Relaxed structures: P42/ncm AuI(001) on Fd-3m Ge(100)

4 cells of AuI(001) on 5 of Ge(100), with [010] along [01-3]; the film is strained by +4.6% and +4.6% in the plane and −4.5% along its normal. The learned potential PET-MAD placed the film on the substrate, for up to three pairs of terminations. DFT then relaxed up to 6 Å on each side of the interface, with the rest of the substrate held and the rest of the film rigid, and the same atoms of each slab alone.

The interface (24 Au, 80 Ge, 10 H and 24 I atoms), relaxed in r2SCAN+rVV10:
138
Lattice="4.0008 8.0016 0 -8.0016 4.0008 0 0 0 56" pbc="T T F"
H -2.807 2.016 6.91
H -1.188 2.007 6.915
H -6.807 6.016 6.91
H -5.189 6.008 6.915
H -2.807 6.016 6.91
H -1.188 6.008 6.915
H 1.194 6.016 6.91
H 2.812 6.008 6.915
H -2.807 10.017 6.91
H -1.188 10.009 6.915
Ge -3.996 2.009 7.854
Ge 0.005 2.009 7.854
Ge -3.996 6.01 7.854
Ge 0.005 6.01 7.854
Ge -3.996 10.011 7.854
Ge 0.003 0.008 9.231
Ge -3.997 4.009 9.231
Ge 0.003 4.009 9.231
Ge -3.997 8.01 9.231
Ge 0.003 8.01 9.231
Ge -5.998 4.005 10.64
Ge -1.997 4.005 10.64
Ge 2.004 4.005 10.64
Ge -1.997 8.006 10.64
Ge 2.004 8.006 10.64
Ge -1.999 2.005 12.062
Ge -6 6.005 12.062
Ge -1.999 6.005 12.062
Ge 2.001 6.005 12.062
Ge -2 10.006 12.062
Ge -4.001 2 13.478
Ge 0 2 13.478
Ge -4.001 6.001 13.478
Ge 0 6.001 13.478
Ge -4.001 10.002 13.478
Ge 0 0 14.893
Ge -4.001 4.001 14.893
Ge 0 4.001 14.893
Ge -4.001 8.002 14.893
Ge 0 8.002 14.893
Ge -6.001 4.001 16.307
Ge -2 4.001 16.307
Ge 2 4.001 16.307
Ge -2 8.002 16.307
Ge 2 8.002 16.307
Ge -2 2 17.722
Ge -6.001 6.001 17.722
Ge -2 6.001 17.722
Ge 2 6.001 17.722
Ge -2 10.002 17.722
Ge -4.001 2 19.136
Ge 0 2 19.136
Ge -4.001 6.001 19.136
Ge 0 6.001 19.136
Ge -4.001 10.002 19.136
Ge 0 0 20.551
Ge -4.001 4.001 20.551
Ge 0 4.001 20.551
Ge -4.001 8.002 20.551
Ge 0 8.002 20.551
Ge -6.001 4.001 21.965
Ge -2 4.001 21.965
Ge 2 4.001 21.965
Ge -2 8.002 21.965
Ge 2 8.002 21.965
Ge -2 2 23.38
Ge -6.001 6.001 23.38
Ge -2 6.001 23.38
Ge 2 6.001 23.38
Ge -2 10.002 23.38
Ge -0.006 1.927 24.782
Ge -4.011 2.069 24.79
Ge -3.997 6.022 24.843
Ge 0.006 6.07 24.78
Ge -3.997 9.929 24.788
Ge 0.009 4.002 26.076
Ge 3.942 7.896 26.2
Ge 0.045 8.097 26.215
Ge -4.01 4.037 26.289
Ge -3.999 7.995 26.331
Ge -1.923 3.882 27.617
Ge -6.078 3.911 27.678
Ge 1.906 4.133 27.652
Ge 2.002 7.992 27.698
Ge -1.958 8.146 27.754
Ge -1.014 5.995 28.476
Ge -6.979 6.021 28.583
Ge -1.462 1.976 29.167
Ge 1.399 6.035 29.186
Ge -1.199 10.108 29.16
I -5.411 6.232 31.135
I -3.496 10.056 31.11
I -1.627 4.401 31.579
I 0.618 8.261 31.693
Au -6.181 7.527 33.31
Au -3.915 11.491 33.337
Au -5.169 4.799 33.351
Au -2.647 8.933 33.361
Au -3.921 2.046 33.514
Au -1.053 2.731 33.494
Au -1.896 6.079 33.536
Au 1.165 6.508 33.519
I -0.488 1.028 35.381
I 1.608 4.917 35.528
I -4.422 3.609 35.568
I -2.335 7.591 35.613
I -1.399 4.328 38.165
I -5.399 6.329 38.165
I 0.602 8.329 38.165
I -3.399 10.329 38.165
Au -2.902 3.841 40.231
Au 0.1 4.836 40.235
Au -6.903 5.842 40.231
Au -3.901 6.836 40.235
Au -0.902 7.842 40.231
Au 2.1 8.836 40.235
Au -4.902 9.843 40.231
Au -1.901 10.837 40.235
I -0.398 1.341 42.301
I -4.398 3.341 42.301
I 1.603 5.341 42.301
I -2.398 7.342 42.301
I -1.407 4.331 44.853
I -5.407 6.331 44.853
I 0.594 8.331 44.853
I -3.407 10.332 44.853
Au -0.896 2.831 46.933
Au -4.897 4.832 46.933
Au -1.911 5.837 46.932
Au 1.105 6.832 46.933
Au -5.912 7.837 46.932
Au -2.896 8.832 46.933
Au 0.09 9.838 46.932
Au -3.911 11.838 46.932
I -0.399 1.334 49.023
I -4.4 3.334 49.023
I 1.601 5.335 49.023
I -2.399 7.335 49.023

The strained slab of P42/ncm AuI(001) alone (24 Au and 24 I atoms), relaxed in r2SCAN+rVV10:
48
Lattice="4.0008 8.0016 0 -8.0016 4.0008 0 0 0 30.72" pbc="T T F"
I -1.396 4.375 6.588
I -5.397 6.375 6.588
I 0.605 8.376 6.588
I -3.396 10.376 6.588
Au -0.898 2.892 8.675
Au -4.899 4.893 8.675
Au -1.888 5.861 8.675
Au 1.102 6.893 8.675
Au -5.888 7.861 8.675
Au -2.899 8.893 8.675
Au 0.113 9.861 8.675
Au -3.888 11.862 8.675
I -0.389 1.377 10.73
I -4.39 3.377 10.73
I 1.612 5.378 10.73
I -2.389 7.378 10.73
I -1.382 4.38 13.285
I -5.383 6.381 13.285
I 0.618 8.381 13.285
I -3.383 10.382 13.285
Au -2.886 3.893 15.351
Au 0.116 4.888 15.355
Au -6.886 5.894 15.351
Au -3.885 6.888 15.355
Au -0.885 7.894 15.351
Au 2.116 8.889 15.355
Au -4.886 9.895 15.351
Au -1.884 10.889 15.355
I -0.381 1.393 17.42
I -4.382 3.393 17.42
I 1.619 5.394 17.42
I -2.382 7.394 17.42
I -1.39 4.383 19.973
I -5.391 6.383 19.973
I 0.61 8.383 19.973
I -3.391 10.384 19.973
Au -0.88 2.883 22.053
Au -4.88 4.884 22.053
Au -1.895 5.889 22.052
Au 1.121 6.884 22.053
Au -5.895 7.889 22.052
Au -2.88 8.885 22.053
Au 0.106 9.89 22.052
Au -3.895 11.89 22.052
I -0.383 1.386 24.143
I -4.383 3.386 24.143
I 1.618 5.387 24.143
I -2.383 7.387 24.143
